Relaxed surfaces of CuMg2AlTe4 (I-4)

Miller indices refer to the conventional cell with roughly a = 6.2 Å, c = 12.4 Å. A slab's termination, or an adsorbate's site, needn't be the most stable one. Unless it was free, the lattice is the bulk crystal's, which may come from another functional.

A (102) slab (5 Al, 5 Cu, 10 Mg and 20 Te atoms), relaxed in r2SCAN+rVV10 with the first 8 atoms held:
40
Lattice="6.2521 0 0 0 17.5486 0 0 0 23.307" pbc="T T F"
Te 1.551 0.056 11.547
Al 3.126 2.16 11.672
Te 1.715 4.381 11.682
Cu 3.126 6.547 11.672
Mg 3.126 10.934 11.672
Te 1.411 13.137 11.7
Mg 3.126 15.321 11.672
Te 1.575 8.613 11.76
Te 1.231 0.008 6.91
Te 1.502 4.514 7.125
Te 1.651 8.768 7.076
Te 1.347 13.028 7.27
Mg 2.64 2.068 7.828
Mg 2.593 15.412 7.832
Al 2.702 6.629 7.939
Cu 2.599 10.944 7.945
Cu 0.266 17.496 9.283
Mg 0.105 8.874 9.373
Te 4.662 11.037 9.388
Al 6.213 13.165 9.436
Mg 6.226 4.314 9.485
Te 4.85 15.423 9.483
Te 4.74 1.974 9.575
Te 4.656 6.627 9.585
Te 4.749 6.536 13.707
Te 4.516 2.142 13.884
Al 6.222 8.693 13.873
Te 4.878 10.969 13.869
Te 4.717 15.109 13.949
Mg 6.238 17.514 13.922
Mg 0.126 4.225 14.035
Cu 0.199 13.086 13.999
Cu 2.53 2.1 15.465
Mg 2.688 6.366 15.527
Mg 2.667 10.96 15.479
Al 2.626 15.299 15.45
Te 1.283 8.689 16.134
Te 1.532 17.453 16.227
Te 1.403 13.221 16.287
Te 1.448 4.161 16.405

A (101) slab (3 Al, 3 Cu, 6 Mg and 12 Te atoms), relaxed in r2SCAN+rVV10 with the first 11 atoms held:
24
Lattice="6.2521 0 0 -3.1261 6.9045 0 0 0 30.3462" pbc="T T F"
Te 1.575 6.061 11.464
Cu 3.126 4.074 12.037
Te 1.715 2.023 12.735
Al 0 6.818 13.431
Te -1.575 4.784 13.98
Mg 0 2.658 14.824
Te 4.537 0.596 15.544
Mg 3.126 5.403 16.218
Te 1.575 3.231 17.039
Cu 3.126 1.243 17.612
Te -1.411 6.097 18.309
Te 1.869 4.998 7.149
Te 1.531 0.807 8.274
Al 2.709 3.074 8.461
Mg 0.055 5.614 9.079
Te -1.553 3.49 10.072
Mg 0.052 1.251 10.559
Al -0.015 3.993 18.938
Te 4.747 1.896 19.571
Mg -2.975 6.723 20.527
Te 1.502 4.604 21.03
Mg 2.76 2.154 21.444
Cu -0.219 5.906 22.147
Te 1.256 0.531 22.98

A (103) slab (3 Al, 3 Cu, 6 Mg and 12 Te atoms), relaxed in r2SCAN+rVV10 with the first 10 atoms held:
24
Lattice="6.2521 0 0 -3.1261 11.2183 0 0 0 24.1992" pbc="T T F"
Te 1.715 3.865 10.177
Cu 3.126 5.992 10.591
Te 1.575 8.001 11.081
Mg 3.126 10.294 11.449
Te 4.537 1.231 11.906
Mg 0 3.378 12.306
Te 4.677 5.643 12.63
Al 0 7.681 13.164
Te -1.411 9.857 13.608
Cu 3.126 0.765 14.022
Te 4.32 2.114 7.416
Te 4.182 6.413 8.168
Cu 6.044 0.665 8.251
Mg -0.562 4.223 8.586
Te -1.449 10.754 9.247
Mg -0.477 8.148 9.311
Al 3.153 1.694 9.714
Te 1.55 2.785 14.5
Mg 3.104 5.147 15.002
Mg 2.687 9.543 15.272
Te 1.267 7.236 15.395
Al -0.576 2.661 16.014
Te 4.457 0.435 16.259
Te 4.731 4.657 17.137
